Relaxed structures from a DFT study of Hf on Al's site at the 1/2⟨110⟩ 60° dislocation in Al (Fm-3m)

They can include metastable forms and reference structures, such as a clean host or a free molecule. Learned potentials proposed many of the starting structures, and made any amorphous part.

The defect in the dipole's cell (Al629Hf), relaxed in PBEsol with the first 426 atoms held:
630
Lattice="43.3893 0 -0.7098 1.2841 27.7781 0.7352 0 0 8.5178" pbc="T T T"
Al 42.283 10.453 -0.291
Al 39.009 12.646 -0.262
Al 24.313 5.518 -0.17
Al 40.767 8.048 -0.192
Al 37.442 10.248 -0.186
Al 37.671 3.33 -0.068
Al 29.294 5.449 -0.14
Al 34.268 5.519 -0.109
Al 39.254 5.678 -0.104
Al 26.018 7.792 -0.125
Al 30.944 7.769 -0.119
Al 21.109 7.94 -0.125
Al 35.867 7.873 -0.133
Al 27.684 10.086 -0.096
Al 32.569 10.109 -0.125
Al 22.811 10.21 -0.08
Al 41.154 1.187 -0.003
Al 42.734 3.523 -0.03
Al 2.209 8.272 0.344
Al 3.698 10.674 0.251
Al 0.896 5.864 0.652
Al 2.873 1.386 0.794
Al 4.491 3.717 0.83
Al 44.328 24.488 0.819
Al 40.845 26.63 0.753
Al 41.233 19.77 0.943
Al 42.745 22.14 0.854
Al 8.019 1.49 0.991
Al 42.991 15.171 1.014
Al 18.273 1.177 1.109
Al 13.153 1.408 1.09
Al 9.747 3.768 1.118
Al 6.125 5.994 1.135
Al 41.42 12.756 1.096
Al 20.053 3.373 1.179
Al 14.944 3.61 1.175
Al 21.814 5.596 1.242
Al 43.195 8.152 1.166
Al 39.868 10.345 1.187
Al 36.594 12.546 1.214
Al 35.153 3.246 1.332
Al 26.805 5.466 1.262
Al 31.78 5.468 1.298
Al 36.758 5.592 1.316
Al 16.768 5.804 1.251
Al 41.759 5.77 1.322
Al 11.492 6.012 1.274
Al 28.48 7.762 1.299
Al 33.406 7.808 1.298
Al 23.559 7.853 1.292
Al 18.676 8.045 1.302
Al 38.322 7.954 1.264
Al 13.914 8.303 1.338
Al 25.244 10.131 1.331
Al 30.127 10.079 1.312
Al 35.008 10.167 1.269
Al 38.609 1.086 1.392
Al 40.196 3.424 1.367
Al 9.278 8.399 1.398
Al 20.391 10.314 1.353
Al 15.6 10.571 1.396
Al 22.07 12.585 1.393
Al 17.28 12.84 1.433
Al 10.841 10.766 1.463
Al 12.485 13.056 1.479
Al 18.94 15.113 1.468
Al 14.131 15.335 1.505
Al 9.285 15.421 1.545
Al 15.8 17.611 1.541
Al 2.543 26.828 1.519
Al 4.59 8.361 1.597
Al 6.091 10.733 1.584
Al 7.673 13.087 1.55
Al 4.438 15.35 1.617
Al 1.169 17.57 1.647
Al 6.042 17.709 1.586
Al 10.927 17.733 1.557
Al 2.744 19.945 1.594
Al 17.502 19.881 1.586
Al 12.593 20.028 1.586
Al 7.667 20.05 1.58
Al 4.342 22.299 1.57
Al 14.298 22.302 1.631
Al 9.317 22.37 1.6
Al 5.97 24.639 1.578
Al 7.621 26.969 1.622
Al 2.851 12.971 1.67
Al 16.026 24.549 1.694
Al 10.992 24.67 1.651
Al 12.698 26.944 1.728
Al 1.298 10.569 1.763
Al 17.784 26.762 1.766
Al 1.9 3.621 2.147
Al 0.314 1.288 2.159
Al 3.465 5.945 2.217
Al 41.802 24.394 2.223
Al 43.389 26.731 2.198
Al 5.437 1.463 2.298
Al 43.678 19.864 2.326
Al 7.12 3.751 2.441
Al 43.83 12.869 2.449
Al 42.132 17.473 2.403
Al 15.714 1.298 2.523
Al 10.59 1.477 2.476
Al 42.283 10.453 2.548
Al 40.58 15.061 2.495
Al 17.508 3.488 2.596
Al 12.357 3.721 2.583
Al 40.767 8.048 2.648
Al 39.009 12.646 2.577
Al 29.294 5.449 2.7
Al 24.312 5.518 2.669
Al 34.268 5.519 2.73
Al 19.304 5.694 2.663
Al 39.254 5.678 2.736
Al 14.176 5.92 2.684
Al 8.78 6.023 2.666
Al 26.018 7.792 2.714
Al 30.943 7.769 2.72
Al 21.109 7.94 2.714
Al 35.867 7.873 2.706
Al 16.274 8.166 2.736
Al 27.684 10.086 2.743
Al 32.569 10.109 2.714
Al 37.442 10.248 2.653
Al 41.154 1.187 2.837
Al 37.671 3.33 2.771
Al 42.734 3.523 2.809
Al 11.592 8.408 2.785
Al 22.811 10.21 2.76
Al 17.988 10.436 2.791
Al 13.221 10.698 2.846
Al 19.672 12.708 2.832
Al 6.946 8.365 2.88
Al 8.466 10.761 2.934
Al 14.886 12.964 2.875
Al 10.078 13.096 2.929
Al 16.541 15.235 2.907
Al 11.711 15.399 2.942
Al 18.22 17.507 2.947
Al 5.264 13.044 3.023
Al 6.861 15.402 2.995
Al 3.602 17.651 3.031
Al 8.484 17.739 2.988
Al 13.367 17.689 2.969
Al 5.204 20.01 3.003
Al 15.051 19.967 3.008
Al 10.131 20.057 3.002
Al 1.852 22.226 2.984
Al 6.83 22.35 3.002
Al 11.806 22.353 3.037
Al 3.457 24.572 2.968
Al 8.481 24.676 3.034
Al 5.082 26.911 2.983
Al 3.698 10.674 3.091
Al 2.017 15.271 3.087
Al 16.796 22.224 3.058
Al 18.557 24.448 3.121
Al 13.506 24.626 3.097
Al 10.161 26.978 3.105
Al 2.209 8.272 3.184
Al 15.237 26.868 3.173
Al 0.896 5.864 3.491
Al 2.873 1.386 3.633
Al 40.845 26.63 3.592
Al 4.491 3.717 3.669
Al 42.745 22.14 3.694
Al 44.328 24.488 3.658
Al 8.019 1.49 3.83
Al 41.233 19.77 3.782
Al 18.273 1.177 3.948
Al 13.153 1.408 3.929
Al 41.42 12.756 3.935
Al 42.991 15.171 3.853
Al 20.053 3.373 4.018
Al 14.944 3.61 4.014
Al 9.747 3.768 3.958
Al 6.125 5.994 3.974
Al 43.195 8.152 4.005
Al 39.868 10.345 4.027
Al 26.805 5.466 4.102
Al 31.78 5.468 4.137
Al 21.814 5.596 4.082
Al 16.768 5.804 4.09
Al 11.492 6.012 4.114
Al 28.48 7.762 4.138
Al 33.406 7.808 4.137
Al 23.559 7.853 4.131
Al 18.676 8.045 4.142
Al 38.322 7.954 4.104
Al 35.008 10.167 4.108
Al 36.594 12.546 4.053
Al 38.609 1.086 4.231
Al 35.153 3.246 4.171
Al 40.196 3.424 4.206
Al 36.758 5.592 4.155
Al 41.759 5.77 4.161
Al 13.914 8.303 4.177
Al 9.278 8.399 4.238
Al 25.244 10.131 4.17
Al 30.127 10.079 4.152
Al 20.391 10.314 4.192
Al 15.6 10.571 4.235
Al 22.07 12.585 4.233
Al 10.841 10.766 4.302
Al 17.28 12.84 4.272
Al 12.485 13.056 4.318
Al 18.94 15.113 4.308
Al 14.131 15.335 4.344
Al 4.59 8.361 4.436
Al 6.091 10.733 4.423
Al 7.673 13.087 4.389
Al 9.285 15.421 4.384
Al 15.8 17.611 4.38
Al 6.042 17.709 4.425
Al 10.927 17.733 4.397
Al 2.744 19.945 4.433
Al 17.502 19.881 4.426
Al 12.593 20.028 4.425
Al 7.667 20.05 4.419
Al 4.342 22.299 4.409
Al 9.317 22.37 4.44
Al 5.97 24.639 4.417
Al 2.543 26.828 4.358
Al 2.851 12.971 4.509
Al 4.438 15.35 4.456
Al 1.169 17.57 4.487
Al 14.298 22.302 4.47
Al 16.026 24.549 4.533
Al 10.992 24.67 4.49
Al 7.621 26.969 4.461
Al 1.298 10.569 4.602
Al 17.784 26.762 4.605
Al 12.698 26.944 4.567
Al 0.314 1.288 4.998
Al 1.9 3.621 4.986
Al 43.389 26.731 5.037
Al 5.437 1.463 5.137
Al 3.465 5.945 5.056
Al 41.802 24.394 5.062
Al 42.132 17.473 5.243
Al 43.678 19.864 5.165
Al 10.59 1.477 5.316
Al 7.12 3.751 5.281
Al 43.83 12.869 5.289
Al 40.58 15.061 5.334
Al 15.714 1.298 5.362
Al 17.508 3.488 5.436
Al 12.357 3.721 5.422
Al 42.283 10.453 5.387
Al 39.009 12.646 5.417
Al 29.294 5.449 5.539
Al 24.312 5.518 5.508
Al 19.304 5.694 5.502
Al 14.176 5.92 5.523
Al 8.78 6.023 5.506
Al 35.867 7.873 5.545
Al 40.767 8.048 5.487
Al 37.442 10.248 5.493
Al 37.671 3.33 5.61
Al 42.734 3.523 5.648
Al 34.268 5.519 5.57
Al 39.254 5.678 5.575
Al 26.018 7.792 5.553
Al 30.944 7.769 5.56
Al 21.109 7.94 5.553
Al 16.274 8.166 5.576
Al 11.592 8.408 5.624
Al 27.684 10.086 5.582
Al 32.569 10.109 5.554
Al 22.811 10.21 5.599
Al 17.988 10.436 5.63
Al 41.154 1.187 5.676
Al 6.946 8.365 5.72
Al 13.221 10.698 5.685
Al 19.672 12.708 5.671
Al 14.886 12.964 5.714
Al 16.541 15.235 5.746
Al 8.466 10.761 5.773
Al 10.078 13.096 5.768
Al 6.861 15.402 5.835
Al 11.711 15.399 5.781
Al 18.22 17.507 5.787
Al 8.484 17.739 5.827
Al 13.367 17.689 5.809
Al 5.204 20.01 5.842
Al 15.051 19.967 5.847
Al 10.131 20.057 5.841
Al 1.852 22.226 5.823
Al 6.83 22.35 5.841
Al 3.457 24.572 5.807
Al 5.082 26.911 5.823
Al 3.698 10.674 5.93
Al 5.264 13.044 5.863
Al 2.017 15.271 5.926
Al 3.602 17.651 5.871
Al 16.796 22.224 5.897
Al 11.806 22.353 5.877
Al 13.506 24.626 5.936
Al 8.481 24.676 5.873
Al 10.161 26.978 5.945
Al 2.209 8.272 6.023
Al 18.557 24.448 5.96
Al 15.237 26.868 6.012
Al 0.896 5.864 6.33
Al 40.845 26.63 6.432
Al 2.873 1.386 6.472
Al 4.491 3.717 6.508
Al 42.745 22.14 6.533
Al 44.328 24.488 6.497
Al 41.233 19.77 6.622
Al 8.019 1.49 6.669
Al 42.991 15.171 6.692
Al 18.273 1.177 6.787
Al 13.153 1.408 6.769
Al 9.747 3.768 6.797
Al 6.125 5.994 6.814
Al 43.195 8.152 6.845
Al 41.42 12.756 6.775
Al 20.053 3.373 6.858
Al 14.944 3.61 6.853
Al 26.805 5.466 6.941
Al 21.814 5.596 6.921
Al 16.768 5.804 6.929
Al 38.322 7.954 6.943
Al 35.008 10.167 6.948
Al 39.868 10.345 6.866
Al 36.594 12.546 6.893
Al 35.153 3.246 7.01
Al 40.196 3.424 7.046
Al 31.78 5.468 6.976
Al 36.758 5.592 6.995
Al 41.759 5.77 7
Al 11.493 6.012 6.953
Al 28.48 7.762 6.977
Al 33.406 7.808 6.976
Al 23.559 7.853 6.971
Al 18.676 8.045 6.981
Al 13.914 8.303 7.016
Al 25.244 10.131 7.01
Al 30.127 10.079 6.991
Al 20.391 10.314 7.032
Al 38.609 1.086 7.071
Al 9.278 8.399 7.077
Al 15.6 10.571 7.074
Al 10.841 10.766 7.142
Al 22.07 12.585 7.072
Al 17.28 12.84 7.112
Al 18.94 15.113 7.147
Al 7.673 13.087 7.228
Al 12.485 13.056 7.157
Al 14.131 15.335 7.183
Al 9.285 15.421 7.223
Al 15.8 17.611 7.219
Al 10.927 17.733 7.236
Al 4.342 22.299 7.248
Al 2.543 26.828 7.197
Al 4.59 8.361 7.275
Al 6.091 10.733 7.262
Al 2.851 12.971 7.348
Al 4.438 15.35 7.295
Al 1.169 17.57 7.326
Al 6.042 17.709 7.265
Al 2.744 19.945 7.273
Al 17.502 19.881 7.265
Al 12.593 20.028 7.264
Al 7.667 20.05 7.258
Al 14.298 22.302 7.31
Al 9.317 22.37 7.279
Al 5.97 24.639 7.256
Al 10.992 24.67 7.33
Al 7.621 26.969 7.301
Al 1.298 10.569 7.442
Al 16.026 24.549 7.372
Al 17.784 26.762 7.445
Al 12.698 26.944 7.406
Al 0.314 1.288 7.838
Al 1.9 3.621 7.826
Al 3.465 5.945 7.895
Al 41.802 24.394 7.901
Al 43.389 26.731 7.876
Al 5.437 1.463 7.977
Al 43.678 19.864 8.005
Al 7.12 3.751 8.12
Al 43.83 12.869 8.128
Al 42.132 17.473 8.082
Al 15.714 1.298 8.202
Al 10.59 1.477 8.155
Al 40.58 15.061 8.174
Al 17.508 3.488 8.275
Al 12.357 3.721 8.262
Al 19.304 5.694 8.341
Al 8.78 6.023 8.345
Al 14.176 5.92 8.362
Al 16.274 8.166 8.415
Al 11.592 8.408 8.464
Al 17.988 10.436 8.47
Al 13.221 10.698 8.524
Al 19.672 12.708 8.511
Al 6.946 8.365 8.559
Al 8.466 10.761 8.613
Al 14.886 12.964 8.553
Al 10.078 13.096 8.607
Al 16.541 15.235 8.586
Al 11.711 15.399 8.621
Al 18.22 17.507 8.626
Al 13.367 17.689 8.648
Al 3.457 24.572 8.647
Al 5.264 13.044 8.702
Al 6.861 15.402 8.674
Al 3.602 17.651 8.71
Al 8.484 17.739 8.667
Al 5.204 20.01 8.681
Al 15.051 19.967 8.687
Al 10.131 20.057 8.68
Al 1.852 22.226 8.663
Al 16.796 22.224 8.737
Al 6.83 22.35 8.681
Al 11.806 22.353 8.716
Al 8.481 24.676 8.713
Al 5.082 26.911 8.662
Al 2.017 15.271 8.766
Al 18.557 24.448 8.8
Al 13.506 24.626 8.776
Al 10.161 26.978 8.784
Al 15.237 26.868 8.852
Al 25.909 0.88 -0.283
Al 20.823 1.063 -0.307
Al 30.983 0.849 -0.19
Al 27.615 3.152 -0.201
Al 22.583 3.274 -0.237
Al 34.177 12.465 -0.152
Al 36.061 0.985 -0.066
Al 32.636 3.179 -0.127
Al 29.325 12.396 -0.08
Al 30.947 14.719 -0.075
Al 24.48 12.49 -0.044
Al 26.129 14.766 -0.011
Al 27.775 17.061 0.011
Al 29.365 19.302 0.154
Al 27.097 21.83 0.211
Al 32.368 21.819 0.27
Al 28.861 24.035 0.301
Al 23.65 24.224 0.286
Al 30.577 26.329 0.438
Al 25.44 26.426 0.368
Al 34.051 24.082 0.574
Al 35.723 26.42 0.641
Al 37.705 21.956 0.789
Al 39.262 24.297 0.771
Al 39.717 17.365 1.048
Al 23.369 0.958 1.119
Al 38.171 14.948 1.149
Al 36.406 19.548 1.138
Al 28.443 0.848 1.17
Al 25.104 3.197 1.196
Al 34.913 17.145 1.228
Al 33.527 0.905 1.296
Al 30.127 3.144 1.251
Al 31.753 12.405 1.308
Al 33.356 14.764 1.288
Al 26.898 12.418 1.361
Al 28.536 14.714 1.379
Al 23.728 14.863 1.431
Al 30.167 17.011 1.394
Al 25.398 17.132 1.467
Al 20.628 17.385 1.513
Al 31.706 19.426 1.455
Al 27.035 19.405 1.551
Al 22.353 19.656 1.562
Al 29.787 21.769 1.642
Al 24.39 21.912 1.621
Al 19.305 22.125 1.638
Al 26.25 24.104 1.702
Al 21.097 24.333 1.706
Al 31.478 24.088 1.832
Al 28.012 26.346 1.806
Al 22.889 26.529 1.775
Al 35.128 21.885 2.031
Al 33.167 26.363 1.966
Al 36.703 24.199 2.135
Al 38.292 26.529 2.133
Al 40.233 22.05 2.262
Al 38.808 19.663 2.437
Al 20.824 1.062 2.532
Al 37.317 17.245 2.548
Al 25.909 0.881 2.557
Al 27.617 3.153 2.638
Al 22.58 3.276 2.602
Al 35.766 14.847 2.642
Al 30.988 0.859 2.653
Al 32.64 3.179 2.712
Al 34.175 12.464 2.687
Al 32.537 17.069 2.741
Al 34.06 19.461 2.738
Al 36.065 0.988 2.775
Al 29.322 12.391 2.761
Al 24.479 12.485 2.796
Al 30.947 14.701 2.763
Al 26.128 14.765 2.829
Al 21.334 14.984 2.87
Al 27.774 17.032 2.859
Al 23.023 17.262 2.914
Al 29.359 19.374 2.923
Al 24.712 19.535 2.975
Al 19.947 19.777 3
Al 27.055 21.81 3.03
Al 32.446 21.822 3.098
Al 21.834 22.017 3.052
Al 28.867 24.057 3.136
Al 23.657 24.221 3.122
Al 25.455 26.421 3.201
Al 20.333 26.645 3.191
Al 30.587 26.351 3.277
Al 34.104 24.107 3.414
Al 35.731 26.429 3.483
Al 37.696 21.954 3.633
Al 39.255 24.294 3.613
Al 39.719 17.364 3.89
Al 28.44 0.845 4.012
Al 23.371 0.959 3.955
Al 25.103 3.197 4.037
Al 38.174 14.949 3.988
Al 36.417 19.54 3.985
Al 33.527 0.906 4.14
Al 30.126 3.144 4.096
Al 33.355 14.764 4.131
Al 34.921 17.142 4.069
Al 26.898 12.418 4.201
Al 31.753 12.405 4.151
Al 28.536 14.71 4.225
Al 30.163 17.019 4.216
Al 31.722 19.415 4.234
Al 23.727 14.864 4.271
Al 25.397 17.13 4.315
Al 20.628 17.387 4.352
Al 27.036 19.405 4.36
Al 22.354 19.659 4.415
Al 29.789 21.776 4.422
Al 24.392 21.911 4.462
Al 19.305 22.125 4.479
Al 26.239 24.111 4.54
Al 21.099 24.333 4.542
Al 31.47 24.081 4.647
Al 28.011 26.346 4.642
Al 22.887 26.53 4.611
Al 33.168 26.367 4.803
Al 35.107 21.875 4.868
Al 36.69 24.192 4.979
Al 38.292 26.527 4.974
Al 40.232 22.05 5.102
Al 38.809 19.668 5.278
Al 25.912 0.874 5.394
Al 20.821 1.064 5.369
Al 22.584 3.273 5.442
Al 37.313 17.25 5.391
Al 30.985 0.851 5.495
Al 27.616 3.148 5.479
Al 34.176 12.466 5.529
Al 35.764 14.846 5.481
Al 36.062 0.984 5.613
Al 32.639 3.181 5.552
Al 29.324 12.391 5.601
Al 24.48 12.49 5.637
Al 30.947 14.714 5.603
Al 32.527 17.076 5.572
Al 34.019 19.474 5.591
Al 26.129 14.764 5.669
Al 21.337 14.988 5.711
Al 27.776 17.06 5.703
Al 29.378 19.34 5.685
Al 23.022 17.266 5.754
Al 24.751 19.546 5.827
Al 19.941 19.773 5.841
Al 27.105 21.848 5.845
Al 32.389 21.81 5.918
Al 21.834 22.018 5.896
Al 28.845 24.061 5.976
Al 23.647 24.224 5.964
Al 25.435 26.429 6.039
Al 20.333 26.645 6.031
Al 30.583 26.335 6.109
Al 34.049 24.086 6.246
Al 35.72 26.419 6.325
Al 37.691 21.959 6.471
Al 39.257 24.296 6.453
Al 39.716 17.366 6.728
Al 23.368 0.959 6.796
Al 38.171 14.949 6.827
Al 36.4 19.553 6.822
Al 28.441 0.834 6.851
Al 30.126 3.141 6.933
Al 25.104 3.196 6.875
Al 34.908 17.15 6.908
Al 33.523 0.902 6.977
Al 26.899 12.415 7.039
Al 31.752 12.41 6.989
Al 33.353 14.767 6.968
Al 28.534 14.723 7.06
Al 23.732 14.872 7.111
Al 30.16 17.011 7.059
Al 25.404 17.148 7.148
Al 31.661 19.446 7.113
Al 20.627 17.388 7.192
Al 27.131 19.489 7.209
Al 22.363 19.662 7.248
Hf 29.734 21.684 7.286
Al 24.456 21.923 7.298
Al 19.3 22.126 7.319
Al 26.214 24.128 7.39
Al 21.1 24.334 7.384
Al 31.426 24.064 7.486
Al 28 26.337 7.484
Al 22.88 26.536 7.453
Al 33.156 26.349 7.641
Al 35.065 21.879 7.701
Al 36.669 24.182 7.816
Al 38.289 26.523 7.812
Al 40.235 22.049 7.94
Al 38.805 19.667 8.113
Al 37.31 17.25 8.226
Al 35.763 14.848 8.319
Al 32.52 17.085 8.419
Al 34.013 19.473 8.419
Al 21.338 14.987 8.548
Al 23.021 17.265 8.592
Al 24.752 19.545 8.639
Al 19.941 19.773 8.678
Al 21.834 22.017 8.727
Al 20.334 26.645 8.871
